Relaxed point defects in Sr3Sc2Cu2Te2O5 (I4/mmm)

Each is one defect in a periodic cell, named by the atoms that it adds and removes. Nearby atoms may have rearranged, and its site needn't be the most stable one. Unless it was free, the lattice is the bulk crystal's, which may come from another functional.

Cu in place of one Te atom (Cu19O45Sc18Sr27Te17, charge -3, atomic moments summing to 1 μB), relaxed in r2SCAN:
126
Lattice="12.4669 0 0 0 12.4669 0 6.2334 6.2334 14.0274" pbc="T T T"
O 4.276 4.27 0.012
O 8.169 4.299 0.006
O 4.315 8.153 0.009
O 8.197 8.191 0.009
Sr 1.927 1.958 0.126
Sr 10.512 10.538 0.111
Sr 10.493 1.967 0.164
Sr 1.976 10.486 0.157
O 12.464 2.125 1.948
Sc 12.448 8.245 1.949
O 12.466 10.342 1.908
O 2.121 12.463 1.912
Sc 4.217 12.483 1.945
O 10.338 12.461 1.945
Sc 4.161 4.162 1.983
Sc 8.292 4.168 1.976
Sc 12.471 4.217 1.956
Sc 4.168 8.293 1.974
Sc 8.301 8.301 1.981
Sc 8.244 12.457 1.956
O 10.386 4.155 2.149
O 2.072 8.306 2.136
O 4.155 10.391 2.132
Sc 12.467 12.462 2.078
O 4.148 2.081 2.228
O 8.306 2.075 2.153
O 2.076 4.158 2.212
O 10.382 8.312 2.227
O 8.302 10.386 2.211
O 6.229 4.144 2.314
O 4.14 6.23 2.316
O 8.315 6.232 2.311
O 6.232 8.319 2.314
O 12.464 6.231 2.409
O 6.23 12.467 2.409
Sr 6.228 6.23 3.734
Sr 2.027 2.039 3.764
Sr 10.439 2.021 3.755
Sr 6.224 2.075 3.759
Sr 2.069 6.23 3.757
Sr 10.385 6.234 3.752
Sr 2.022 10.439 3.757
Sr 6.227 10.39 3.751
Sr 10.423 10.433 3.756
Cu 12.471 12.467 4.895
Te 8.306 4.147 5.409
Te 12.444 4.124 5.445
Te 4.158 4.159 5.428
Te 4.147 8.306 5.4
Te 8.295 8.301 5.416
Te 12.451 8.359 5.44
Te 4.107 12.454 5.439
Te 8.346 12.461 5.443
Cu 12.451 10.773 6.677
Cu 10.739 12.494 6.651
Cu 14.167 12.49 6.682
Cu 12.433 14.186 6.665
Cu 14.53 4.159 7.024
Cu 8.291 6.23 7.047
Cu 12.47 6.247 7.03
Cu 6.219 8.289 7.047
Cu 14.534 8.347 7.014
Cu 4.146 10.357 7.032
Cu 8.318 10.354 7.047
Cu 6.233 12.46 7.004
Cu 4.185 14.536 7.043
Cu 8.385 14.55 7.045
Cu 10.349 4.098 7.057
Cu 6.24 4.197 7.052
Cu 4.208 6.244 7.05
Cu 10.352 8.301 7.055
Te 14.579 6.25 8.639
Te 6.23 10.367 8.646
Te 10.404 10.399 8.613
Te 14.546 10.399 8.633
Te 14.546 14.541 8.607
Te 6.266 14.568 8.644
Te 6.244 6.238 8.732
Te 10.37 6.214 8.652
Te 10.406 14.539 8.676
Sr 12.478 12.466 10.202
Sr 12.47 8.345 10.258
Sr 8.349 12.463 10.271
Sr 16.596 12.474 10.256
Sr 12.481 16.593 10.268
Sr 8.344 8.337 10.391
Sr 16.603 8.337 10.41
Sr 8.339 16.598 10.43
Sr 16.606 16.597 10.386
O 12.474 6.236 11.61
O 6.236 12.466 11.611
O 10.427 8.321 11.828
O 8.324 10.419 11.84
O 12.471 10.406 11.765
O 10.414 12.464 11.764
O 14.535 12.469 11.763
O 12.476 14.528 11.762
O 16.619 14.514 11.828
O 14.524 16.615 11.838
O 8.345 6.238 11.941
O 16.597 6.23 11.913
O 6.243 8.343 11.909
O 14.515 8.317 11.889
O 16.623 10.426 11.888
O 8.318 14.513 11.91
O 6.233 16.593 11.947
O 10.429 16.621 11.906
Sc 6.237 6.238 12.09
Sc 10.456 6.248 12.077
Sc 14.491 6.226 12.069
Sc 6.246 10.448 12.069
Sc 10.405 10.401 12.063
Sc 14.533 10.408 12.058
Sc 6.225 14.482 12.081
Sc 10.414 14.527 12.064
Sc 14.538 14.534 12.06
Sr 12.469 12.466 13.91
O 10.767 6.29 14.022
O 18.67 6.269 14.015
Sr 12.504 8.334 13.984
O 6.272 10.721 14.023
Sr 16.602 12.428 13.986
Sr 8.328 12.494 14.003
O 18.646 14.167 14.025
Sr 12.437 16.608 14.001
O 14.212 18.664 14.022

Cu in place of one Te atom (Cu19O45Sc18Sr27Te17, charge -2, atomic moments summing to 0.5 μB), relaxed in r2SCAN:
126
Lattice="12.4669 0 0 0 12.4669 0 6.2334 6.2334 14.0274" pbc="T T T"
O 4.247 4.28 0.01
O 8.202 4.292 0.007
O 0.032 4.438 0.009
O 12.432 7.941 0.006
O 4.277 8.154 0.004
O 8.226 8.173 0.004
Sr 1.938 1.986 0.111
Sr 10.48 1.987 0.137
Sr 1.965 10.5 0.098
Sr 10.485 10.54 0.082
O 12.465 10.351 1.932
O 2.119 12.46 1.92
Sc 4.221 12.473 1.925
Sc 8.241 12.457 1.937
O 12.466 2.108 2.004
Sc 4.154 4.167 1.981
Sc 8.303 4.171 1.977
Sc 12.469 4.208 1.977
Sc 12.453 8.245 1.959
Sc 4.159 8.286 1.969
Sc 8.314 8.288 1.974
O 10.339 12.464 1.959
O 4.157 10.385 2.148
Sc 12.464 12.461 2.053
O 4.15 2.077 2.198
O 8.309 2.075 2.157
O 2.073 4.144 2.227
O 10.39 4.139 2.179
O 2.069 8.309 2.177
O 10.39 8.309 2.242
O 8.307 10.38 2.189
O 6.23 4.157 2.283
O 4.128 6.229 2.314
O 8.332 6.227 2.312
O 6.234 8.299 2.275
O 12.465 6.225 2.421
O 6.231 12.463 2.381
Sr 2.051 2.019 3.727
Sr 10.408 2.013 3.723
Sr 6.226 2.094 3.72
Sr 6.23 6.232 3.732
Sr 2.056 10.434 3.703
Sr 6.229 10.362 3.714
Sr 10.406 10.438 3.711
Sr 2.055 6.23 3.782
Sr 10.406 6.229 3.779
Cu 12.462 12.448 5.004
Te 8.295 4.147 5.398
Te 4.157 4.157 5.416
Te 4.159 8.316 5.403
Te 8.305 8.305 5.404
Te 4.185 12.464 5.376
Te 8.264 12.459 5.379
Te 12.454 3.997 5.496
Te 12.469 8.466 5.492
Cu 14.436 12.415 6.64
Cu 10.476 12.53 6.639
Cu 6.231 4.218 7.041
Cu 14.573 4.198 7.05
Cu 4.186 6.243 7.044
Cu 8.299 6.231 7.039
Cu 12.464 6.231 6.968
Cu 6.237 8.283 7.032
Cu 10.352 8.279 7.038
Cu 14.587 8.288 7.049
Cu 4.137 10.398 7.015
Cu 8.332 10.382 7.012
Cu 4.158 14.534 7.014
Cu 8.361 14.531 7.011
Cu 10.31 4.18 7.051
Cu 12.426 11.204 7.131
Cu 6.23 12.488 7.057
Cu 12.49 13.764 7.093
Te 6.233 10.369 8.627
Te 10.382 10.386 8.617
Te 14.553 10.387 8.627
Te 14.558 14.548 8.61
Te 6.252 14.585 8.632
Te 10.387 14.554 8.642
Te 6.24 6.242 8.723
Te 10.376 6.226 8.658
Te 14.563 6.244 8.655
Sr 12.466 8.348 10.256
Sr 8.336 12.469 10.274
Sr 12.471 12.468 10.257
Sr 16.607 12.471 10.264
Sr 12.478 16.59 10.259
Sr 8.335 8.334 10.388
Sr 16.611 8.336 10.397
Sr 8.328 16.605 10.412
Sr 16.612 16.601 10.38
O 12.474 6.235 11.607
O 6.236 12.464 11.632
O 10.422 8.321 11.83
O 8.32 10.414 11.836
O 12.469 10.401 11.773
O 10.403 12.466 11.762
O 14.539 12.467 11.761
O 12.473 14.536 11.769
O 16.623 14.52 11.825
O 14.528 16.614 11.837
O 8.339 6.233 11.948
O 16.6 6.229 11.907
O 6.242 8.341 11.896
O 14.518 8.32 11.86
O 16.624 10.419 11.874
O 8.313 14.523 11.882
O 10.422 16.618 11.871
Sc 14.495 6.233 12.048
O 6.233 16.598 11.962
Sc 6.234 6.245 12.085
Sc 10.452 6.242 12.061
Sc 6.242 10.444 12.074
Sc 10.398 10.405 12.065
Sc 14.537 10.408 12.061
Sc 6.227 14.483 12.088
Sc 10.403 14.528 12.062
Sc 14.543 14.53 12.059
O 10.76 6.261 14.006
O 18.665 6.284 14.017
Sr 12.489 8.331 13.962
Sr 16.596 12.437 13.992
Sr 8.334 12.479 14.011
Sr 12.467 12.469 13.958
Sr 12.451 16.607 13.969
O 14.236 18.674 14.004

Cu in place of one Te atom (Cu19O45Sc18Sr27Te17, charge -4, atomic moments summing to 0.5 μB), relaxed in r2SCAN:
126
Lattice="12.4669 0 0 0 12.4669 0 6.2334 6.2334 14.0274" pbc="T T T"
O 4.272 4.268 0.016
O 8.148 4.318 0.006
O 12.38 7.922 0.001
O 4.337 8.129 0.01
O 8.198 8.191 0.014
Sr 1.92 1.952 0.134
Sr 10.513 10.545 0.121
Sr 10.495 1.963 0.181
Sr 1.978 10.482 0.185
O 12.465 2.13 1.929
O 12.462 10.336 1.895
O 2.124 12.464 1.898
Sc 4.213 12.49 1.947
O 10.33 12.46 1.926
Sc 4.159 4.159 1.988
Sc 8.286 4.173 1.971
Sc 12.478 4.216 1.96
Sc 12.439 8.245 1.953
Sc 4.17 8.289 1.97
Sc 8.301 8.301 1.986
Sc 8.241 12.449 1.961
O 8.291 2.077 2.12
O 10.383 4.167 2.117
O 2.072 8.296 2.1
O 4.163 10.389 2.096
Sc 12.465 12.461 2.104
O 4.145 2.083 2.244
O 2.078 4.159 2.227
O 10.377 8.312 2.244
O 8.3 10.381 2.227
O 6.226 4.146 2.323
O 4.14 6.229 2.327
O 8.313 6.232 2.322
O 6.23 8.318 2.326
O 12.464 6.231 2.402
O 6.226 12.466 2.401
Sr 6.225 6.232 3.736
Sr 2.01 2.024 3.783
Sr 10.43 2.029 3.77
Sr 6.225 2.075 3.758
Sr 2.07 6.236 3.758
Sr 10.386 6.231 3.754
Sr 2.023 10.437 3.792
Sr 6.218 10.39 3.752
Sr 10.435 10.446 3.774
Cu 12.466 12.466 4.842
Te 8.309 4.148 5.405
Te 4.159 4.162 5.431
Te 12.467 4.165 5.431
Te 4.141 8.326 5.417
Te 8.295 8.3 5.414
Te 12.451 8.324 5.434
Te 8.289 12.447 5.422
Te 4.134 12.481 5.436
Cu 10.702 12.542 6.491
Cu 12.37 14.203 6.527
Cu 12.478 10.764 6.567
Cu 14.158 12.449 6.574
Cu 10.376 4.041 7.023
Cu 6.241 4.213 7.049
Cu 4.231 6.244 7.04
Cu 8.285 6.236 7.041
Cu 6.227 8.284 7.043
Cu 14.524 8.385 7.045
Cu 4.094 10.411 7.049
Cu 8.316 10.357 7.049
Cu 6.221 12.477 7.043
Cu 8.457 14.534 7.01
Cu 14.542 4.163 7.05
Cu 12.488 6.249 7.051
Cu 10.355 8.302 7.053
Cu 4.193 14.563 7.076
Te 10.365 6.197 8.644
Te 14.598 6.259 8.648
Te 10.411 10.401 8.603
Te 14.54 14.529 8.604
Te 6.295 14.585 8.646
Te 6.248 6.239 8.748
Te 6.221 10.359 8.651
Te 14.563 10.375 8.723
Te 10.395 14.551 8.741
Sr 12.476 12.464 10.181
Sr 12.464 8.342 10.256
Sr 8.353 12.458 10.268
Sr 16.6 12.48 10.256
Sr 12.488 16.589 10.266
Sr 8.352 8.34 10.385
Sr 16.607 8.333 10.442
Sr 16.603 16.587 10.384
Sr 8.342 16.597 10.459
O 12.474 6.233 11.606
O 6.239 12.464 11.608
O 10.428 8.321 11.818
O 8.328 10.417 11.828
O 12.469 10.405 11.768
O 10.417 12.46 11.766
O 14.533 12.469 11.766
O 12.479 14.523 11.764
O 16.618 14.513 11.821
O 14.525 16.61 11.83
O 8.347 6.24 11.942
O 16.595 6.222 11.921
O 6.25 8.342 11.916
O 14.511 8.308 11.936
O 16.629 10.428 11.936
O 6.231 16.589 11.949
O 8.315 14.505 11.954
O 10.436 16.623 11.95
Sc 6.239 6.233 12.099
Sc 14.49 6.217 12.077
Sc 10.457 6.251 12.083
Sc 6.254 10.447 12.075
Sc 10.406 10.399 12.066
Sc 14.533 10.406 12.054
Sc 6.219 14.479 12.09
Sc 10.416 14.524 12.063
Sc 14.539 14.532 12.063
Sr 12.468 12.466 13.894
O 10.774 6.321 14.024
O 18.669 6.267 14.019
Sr 12.529 8.329 13.99
O 6.304 10.728 14.026
Sr 16.605 12.4 13.991
Sr 8.324 12.514 14.012
Sr 12.415 16.61 14.009
O 14.2 18.629 14.026

Cu in place of one Sr atom (Cu19O45Sc18Sr26Te18, charge -1), relaxed in r2SCAN:
126
Lattice="12.4669 0 0 0 12.4669 0 6.2334 6.2334 14.0274" pbc="T T T"
O 4.072 0.039 0
Sr 10.436 2.002 0.007
Sr 2.122 2.078 0.007
O 8.304 3.481 0.001
O 3.871 3.977 0.001
O 0.037 4.126 0
Cu 7.94 6.234 0.009
Sr 6.157 10.455 0.003
Sr 10.444 10.457 0.001
Sc 8.264 4.021 1.887
Sc 4.149 4.134 1.943
O 8.234 6.236 1.874
Sc 4.142 8.324 1.938
Sc 8.266 8.449 1.88
Sc 12.476 4.124 1.986
Sc 12.475 8.339 1.98
Sc 4.107 12.469 1.983
Sc 8.295 12.464 1.99
Sc 12.462 12.468 1.98
O 6.197 12.469 2.144
O 12.437 2.073 2.228
O 10.349 4.142 2.171
O 4.046 6.232 2.182
O 12.409 6.234 2.161
O 10.35 8.326 2.168
O 6.205 8.422 2.237
O 4.102 10.404 2.22
O 12.442 10.394 2.218
O 10.38 12.466 2.178
O 4.105 2.065 2.254
O 6.208 4.046 2.252
O 2.049 4.143 2.296
O 2.049 8.328 2.298
O 2.047 12.472 2.262
O 8.289 2.026 2.415
O 8.295 10.44 2.421
Sr 6.198 6.233 3.468
Sr 10.33 6.233 3.6
Sr 2.054 2.086 3.743
Sr 10.358 2.08 3.738
Sr 2.046 6.231 3.712
Sr 2.051 10.384 3.733
Sr 6.185 10.411 3.735
Sr 10.364 10.395 3.736
Sr 6.186 2.059 3.752
Te 4.109 4.168 5.393
Te 8.236 4.209 5.36
Te 12.388 4.157 5.402
Te 4.121 8.295 5.385
Te 8.238 8.287 5.359
Te 12.398 8.308 5.387
Te 4.088 12.452 5.41
Te 8.264 12.473 5.449
Te 12.421 12.467 5.386
Cu 14.481 4.099 7.008
Cu 6.152 4.169 7.006
Cu 10.259 4.164 7.014
Cu 4.267 6.242 7.009
Cu 12.461 6.229 7.002
Cu 8.353 6.257 7.002
Cu 6.164 8.319 7.023
Cu 10.28 8.345 6.995
Cu 14.487 8.356 6.981
Cu 4.158 10.35 7.024
Cu 8.359 10.353 7.016
Cu 12.534 10.398 7.004
Cu 6.143 12.459 7.024
Cu 10.352 12.456 7.027
Cu 14.452 12.457 7.006
Cu 4.161 14.536 7.015
Cu 12.526 14.533 7.037
Cu 8.355 14.616 6.987
Te 6.273 6.235 8.645
Te 10.406 6.238 8.62
Te 14.57 6.239 8.558
Te 6.239 10.392 8.636
Te 10.437 10.401 8.629
Te 6.247 14.543 8.631
Te 10.42 14.545 8.623
Te 14.555 10.424 8.657
Te 14.558 14.494 8.665
Sr 8.325 8.319 10.292
Sr 12.47 8.287 10.279
Sr 16.633 8.303 10.284
Sr 8.32 12.464 10.311
Sr 8.333 16.619 10.293
Sr 12.462 16.647 10.275
Sr 16.632 16.631 10.28
Sr 16.612 12.466 10.405
Sr 12.467 12.468 10.559
O 14.563 8.262 11.611
O 14.561 16.675 11.601
O 8.309 10.379 11.732
O 8.308 14.559 11.723
O 8.304 6.237 11.766
O 16.638 6.231 11.843
O 6.233 8.306 11.795
O 10.372 8.3 11.774
O 12.468 10.281 11.775
O 16.608 10.384 11.848
O 10.311 12.464 11.843
O 12.465 14.66 11.782
O 6.237 16.627 11.799
O 10.374 16.637 11.808
O 12.454 6.234 11.883
O 6.205 12.465 11.865
O 16.608 14.553 11.85
Sc 6.251 6.235 12.045
Sc 10.361 6.238 12.046
Sc 14.552 6.234 12.034
Sc 6.267 10.354 12.042
Sc 6.265 14.573 12.035
Sc 14.523 10.255 12.143
Sc 10.407 10.367 12.088
Sc 10.4 14.556 12.084
Sc 14.523 14.683 12.141
O 14.498 12.47 12.171
O 6.236 6.24 14.026
O 14.545 6.249 14.025
Sr 12.422 8.2 14.025
Sr 8.588 12.449 14.011
Sr 17.132 12.465 14.009
O 6.278 14.583 14.022
O 10.102 14.706 14.023
O 14.531 15.233 14.024
Sr 8.325 16.579 14.025

Cu in place of one Sr atom (Cu19O45Sc18Sr26Te18, charge -2, atomic moments summing to 0.7 μB), relaxed in r2SCAN:
126
Lattice="12.4669 0 0 0 12.4669 0 6.2334 6.2334 14.0274" pbc="T T T"
O 0.085 0.004 0
O 8.34 0.198 0
Sr 10.373 1.991 0.014
Sr 2.097 2.097 0.004
O 3.815 4.011 -0.001
Sr 6.037 10.492 0.006
O 3.947 12.461 -0.001
Sc 8.25 8.457 1.715
Sc 8.263 4.045 1.899
Sc 4.136 4.136 1.936
Sc 4.128 8.313 1.931
Sc 12.47 4.121 1.979
O 8.26 6.179 1.972
Sc 12.493 8.328 1.978
Sc 8.298 12.442 1.976
Sc 4.08 12.476 1.978
Sc 12.468 12.473 1.98
O 10.349 8.336 2.055
O 6.179 12.465 2.068
O 12.447 2.07 2.237
O 6.193 4.038 2.244
O 10.359 4.117 2.173
O 4.039 6.229 2.193
O 12.395 6.231 2.162
O 6.199 8.432 2.189
O 4.086 10.4 2.205
O 12.443 10.387 2.187
O 10.384 12.461 2.168
O 4.082 2.064 2.252
O 2.042 4.142 2.323
O 2.048 8.312 2.344
O 2.036 12.464 2.323
O 8.276 2.018 2.414
O 8.278 10.446 2.5
Sr 6.215 6.248 3.432
Sr 10.276 6.251 3.556
Sr 6.177 2.057 3.733
Sr 10.346 2.074 3.727
Sr 2.037 6.221 3.724
Sr 2.047 10.378 3.74
Sr 6.185 10.394 3.725
Sr 10.344 10.374 3.714
Sr 2.045 2.087 3.756
Te 4.11 4.167 5.402
Te 8.223 4.206 5.364
Te 12.364 4.168 5.394
Te 4.113 8.291 5.385
Te 8.228 8.276 5.379
Te 12.361 8.297 5.376
Te 4.102 12.454 5.403
Te 12.405 12.46 5.371
Te 8.252 12.48 5.46
Cu 6.16 4.143 7.026
Cu 10.241 4.148 7.013
Cu 14.439 4.076 7.003
Cu 4.275 6.245 7.005
Cu 8.368 6.252 7.024
Cu 12.534 6.251 6.999
Cu 6.153 8.292 7.043
Cu 10.247 8.315 7.035
Cu 14.443 8.347 7.002
Cu 4.17 10.349 7.012
Cu 8.364 10.35 7.021
Cu 12.537 10.381 6.984
Cu 10.345 12.446 7.017
Cu 14.441 12.445 7.006
Cu 6.14 12.459 7.034
Cu 4.173 14.545 7.011
Cu 12.537 14.535 6.998
Cu 8.36 14.619 7.019
Te 10.439 6.225 8.629
Te 14.594 6.221 8.568
Te 6.231 10.391 8.641
Te 10.451 10.394 8.633
Te 10.448 14.524 8.626
Te 14.562 14.489 8.649
Te 6.275 6.213 8.66
Te 14.558 10.408 8.652
Te 6.232 14.527 8.652
Sr 8.337 8.319 10.269
Sr 12.475 8.281 10.295
Sr 16.642 8.295 10.294
Sr 8.333 12.45 10.289
Sr 8.345 16.605 10.282
Sr 12.475 16.619 10.295
Sr 16.638 16.603 10.308
Sr 16.568 12.473 10.455
Sr 12.499 12.475 10.583
O 14.563 16.677 11.518
O 14.566 8.245 11.612
O 8.306 6.227 11.703
O 8.314 10.376 11.704
O 8.32 14.537 11.681
O 6.26 8.298 11.786
O 10.362 8.294 11.777
O 12.465 10.267 11.78
O 16.631 10.348 11.85
O 10.315 12.456 11.831
O 12.47 14.659 11.828
O 6.261 16.618 11.837
O 10.364 16.63 11.823
O 16.655 6.222 11.86
O 6.209 12.459 11.864
Sc 6.268 6.238 12.047
Sc 10.346 6.242 12.05
O 12.449 6.224 11.954
Sc 6.273 10.349 12.042
O 14.538 12.406 12.04
Sc 6.295 14.558 12.04
O 16.621 14.565 11.963
Sc 14.566 6.204 12.052
Sc 14.534 10.273 12.122
Sc 10.406 10.364 12.093
Sc 10.4 14.541 12.089
Sc 14.516 14.69 12.298
Sr 12.531 8.178 14.013
O 14.541 9.774 14.025
O 6.322 10.368 14.025
Sr 8.546 12.445 14.012
Sr 17.112 12.496 14.005
Cu 14.201 12.557 14.014
O 6.37 14.545 14.024
O 10.045 14.69 14.022
O 14.517 15.683 14.021
Sr 8.336 16.621 14.015
Sr 16.813 16.642 14.022

Cu in place of one Sc atom (Cu19O45Sc17Sr27Te18, charge -2), loosely relaxed in r2SCAN:
126
Lattice="12.4669 0 0 0 12.4669 0 6.2334 6.2334 14.0274" pbc="T T T"
O 4.336 4.326 0
Sr 6.232 6.236 0.014
Sr 1.826 1.835 0.178
Sr 10.603 1.844 0.191
Sr 1.811 10.606 0.175
Sr 10.588 10.622 0.185
Sc 12.459 4.24 1.944
Sc 12.457 8.223 1.948
Sc 4.238 12.461 1.939
O 12.462 2.184 2
Sc 4.166 4.169 1.959
Sc 8.288 4.169 1.958
Sc 4.165 8.293 1.956
Sc 8.291 8.292 1.956
O 12.457 10.277 2.007
O 2.183 12.462 1.99
Sc 8.219 12.464 1.951
O 10.272 12.465 2.014
Cu 12.449 12.451 2.121
O 4.174 2.087 2.178
O 8.284 2.088 2.182
O 2.084 4.175 2.179
O 10.37 4.173 2.188
O 2.084 8.288 2.184
O 10.37 8.285 2.189
O 4.177 10.373 2.187
O 8.289 10.373 2.187
O 6.228 4.167 2.313
O 4.162 6.232 2.311
O 8.294 6.231 2.306
O 6.229 8.295 2.3
O 12.461 6.231 2.451
O 6.229 12.464 2.452
Sr 2.02 2.022 3.588
Sr 10.437 2.022 3.598
Sr 2.02 10.441 3.59
Sr 10.436 10.438 3.603
Sr 6.221 2.101 3.743
Sr 2.097 6.228 3.743
Sr 10.357 6.229 3.744
Sr 6.226 10.36 3.741
Sr 6.228 6.233 3.756
Te 4.141 4.144 5.415
Te 8.309 4.148 5.403
Te 12.457 4.131 5.394
Te 4.142 8.315 5.404
Te 8.323 8.328 5.403
Te 12.468 8.336 5.387
Te 4.126 12.464 5.388
Te 8.329 12.472 5.386
Te 12.467 12.468 5.376
Cu 6.234 4.24 7.024
Cu 10.369 4.159 7.007
Cu 14.527 4.159 7.012
Cu 4.248 6.24 7.025
Cu 8.26 6.245 7.013
Cu 12.46 6.242 7.015
Cu 6.241 8.26 7.01
Cu 10.398 8.322 7.007
Cu 14.533 8.34 7.007
Cu 4.162 10.387 7.001
Cu 8.327 10.406 7.006
Cu 12.475 10.398 7.01
Cu 6.236 12.462 7.011
Cu 10.392 12.47 7.007
Cu 14.53 12.462 7.016
Cu 4.165 14.531 7.013
Cu 8.343 14.538 7.008
Cu 12.463 14.53 7.017
Te 10.352 6.237 8.623
Te 14.587 6.242 8.611
Te 6.24 10.354 8.619
Te 10.386 10.381 8.623
Te 14.559 10.386 8.63
Te 6.244 14.586 8.613
Te 10.386 14.556 8.632
Te 14.558 14.555 8.624
Te 6.246 6.245 8.743
Sr 12.467 8.324 10.267
Sr 8.327 12.465 10.269
Sr 12.469 12.467 10.281
Sr 16.615 12.468 10.263
Sr 12.469 16.614 10.263
Sr 8.337 8.335 10.427
Sr 16.602 8.337 10.418
Sr 8.337 16.603 10.42
Sr 16.603 16.6 10.41
O 12.471 6.234 11.612
O 6.236 12.47 11.613
O 12.47 10.396 11.727
O 10.397 12.469 11.726
O 14.543 12.469 11.729
O 12.47 14.542 11.732
O 10.438 8.321 11.823
O 14.501 8.321 11.817
O 8.322 10.435 11.824
O 16.617 10.437 11.816
O 8.321 14.502 11.813
O 16.618 14.5 11.811
O 10.437 16.616 11.817
O 14.503 16.616 11.812
O 8.342 6.236 11.946
O 16.593 6.234 11.914
O 6.235 8.342 11.936
O 6.238 16.593 11.922
Sc 6.227 6.233 12.055
Sc 10.452 6.234 12.077
Sc 14.488 6.236 12.068
Sc 10.41 10.411 12.072
Sc 14.529 10.408 12.067
Sc 6.234 10.452 12.074
Sc 6.234 14.487 12.071
Sc 10.408 14.529 12.067
Sc 14.531 14.53 12.063
O 10.781 6.233 14.014
O 18.678 6.226 13.983
Sr 12.459 8.342 13.983
O 14.381 10.559 14.024
O 18.692 10.76 14.016
Sr 8.336 12.472 13.983
Sr 16.582 12.463 13.976
O 6.238 14.193 14.015
O 10.55 14.372 14.023
O 14.39 14.384 14.021
Sr 12.465 16.593 13.976
O 14.207 18.688 14.015

Sc in place of one O atom (Cu18O44Sc19Sr27Te18, charge +1, atomic moments summing to 1.3 μB), relaxed in r2SCAN:
126
Lattice="12.4669 0 0 0 12.4669 0 6.2334 6.2334 14.0274" pbc="T T T"
O 8.083 0.001 0.001
Sc 10.232 0.003 0.004
Sr 6.239 2.106 0.002
Sr 2.201 2.224 -0.001
O 4.217 4.201 0
O 0.066 4.371 0.001
Sr 6.234 6.23 0
Sr 10.415 6.237 0.012
O 4.209 8.276 0.001
Sr 2.24 10.271 0.002
O 4.464 12.45 0.001
Sc 12.534 12.465 1.821
Sc 4.184 12.466 1.948
Sc 4.184 4.174 1.982
Sc 8.26 4.179 2.003
Sc 12.544 4.208 2.018
Sc 4.184 8.29 1.984
Sc 8.261 8.286 2.003
Sc 12.545 8.259 2.013
O 2.088 12.464 2.04
O 10.4 4.206 2.12
O 10.4 8.26 2.123
Sc 8.165 12.468 2.062
O 10.352 12.468 2.079
O 4.152 2.082 2.161
O 12.499 2.109 2.196
O 2.112 4.165 2.196
O 4.17 6.233 2.25
O 2.111 8.299 2.195
O 4.149 10.382 2.168
O 12.494 10.358 2.196
O 8.262 2.089 2.251
O 6.227 4.168 2.265
O 8.287 6.233 2.278
O 6.228 8.296 2.263
O 8.262 10.379 2.251
O 12.508 6.233 2.374
O 6.199 12.467 2.391
Sr 10.409 2.072 3.636
Sr 10.408 10.395 3.636
Sr 2.074 2.058 3.686
Sr 10.385 6.233 3.739
Sr 2.072 10.407 3.685
Sr 6.2 2.103 3.779
Sr 2.122 6.231 3.779
Sr 6.225 6.232 3.779
Sr 6.203 10.362 3.775
Te 4.146 4.149 5.418
Te 8.317 4.148 5.385
Te 12.461 4.144 5.401
Te 4.149 8.31 5.407
Te 8.322 8.316 5.392
Te 12.474 8.323 5.392
Te 4.129 12.457 5.406
Te 8.322 12.471 5.367
Te 12.454 12.466 5.369
Cu 6.243 4.179 7.027
Cu 10.365 4.164 7.007
Cu 14.531 4.176 7.029
Cu 4.179 6.241 7.028
Cu 8.272 6.231 7.005
Cu 12.462 6.24 7.019
Cu 6.242 8.283 7.036
Cu 10.392 8.303 7.003
Cu 14.535 8.322 7.03
Cu 4.172 10.366 7.017
Cu 8.317 10.402 6.984
Cu 12.494 10.408 7.003
Cu 6.242 12.455 7.012
Cu 10.386 12.461 6.999
Cu 14.514 12.472 7.021
Cu 4.171 14.533 7.02
Cu 8.347 14.532 6.998
Cu 12.479 14.513 7.01
Te 10.359 6.233 8.627
Te 14.561 6.245 8.65
Te 6.249 10.375 8.633
Te 10.388 10.379 8.611
Te 14.569 10.391 8.641
Te 6.254 14.552 8.625
Te 10.395 14.552 8.622
Te 14.566 14.556 8.635
Te 6.227 6.23 8.671
Sr 12.444 8.338 10.25
Sr 8.365 12.468 10.249
Sr 12.464 12.468 10.247
Sr 12.445 16.601 10.247
Sr 8.312 8.292 10.347
Sr 16.628 12.472 10.291
Sr 8.312 16.641 10.347
Sr 16.648 8.305 10.392
Sr 16.647 16.629 10.388
O 12.437 6.235 11.637
O 6.285 12.469 11.651
O 14.521 12.469 11.743
O 6.266 8.343 11.839
O 14.501 8.323 11.775
O 8.35 10.398 11.837
O 12.466 10.404 11.762
O 10.407 12.469 11.781
O 8.35 14.535 11.834
O 12.466 14.535 11.762
O 6.263 16.592 11.832
O 14.5 16.614 11.776
O 10.39 8.317 11.865
O 16.638 10.442 11.902
O 16.637 14.497 11.901
O 10.388 16.618 11.86
O 8.325 6.233 11.99
Sc 14.402 6.235 11.968
O 16.588 6.234 11.956
Sc 6.314 10.445 12.01
Sc 10.424 10.411 12.045
Sc 14.498 10.417 12.02
Sc 6.315 14.494 12.01
Sc 10.424 14.528 12.045
Sc 14.498 14.521 12.021
Sc 10.422 6.236 12.082
Sc 6.301 6.233 12.208
Sr 16.736 9.101 14.024
O 14.477 10.456 14.025
Sr 8.347 12.474 14.022
O 6.288 14.318 14.026
O 14.482 14.478 14.026
Sr 16.737 15.837 14.024
Sr 12.481 16.601 14.024
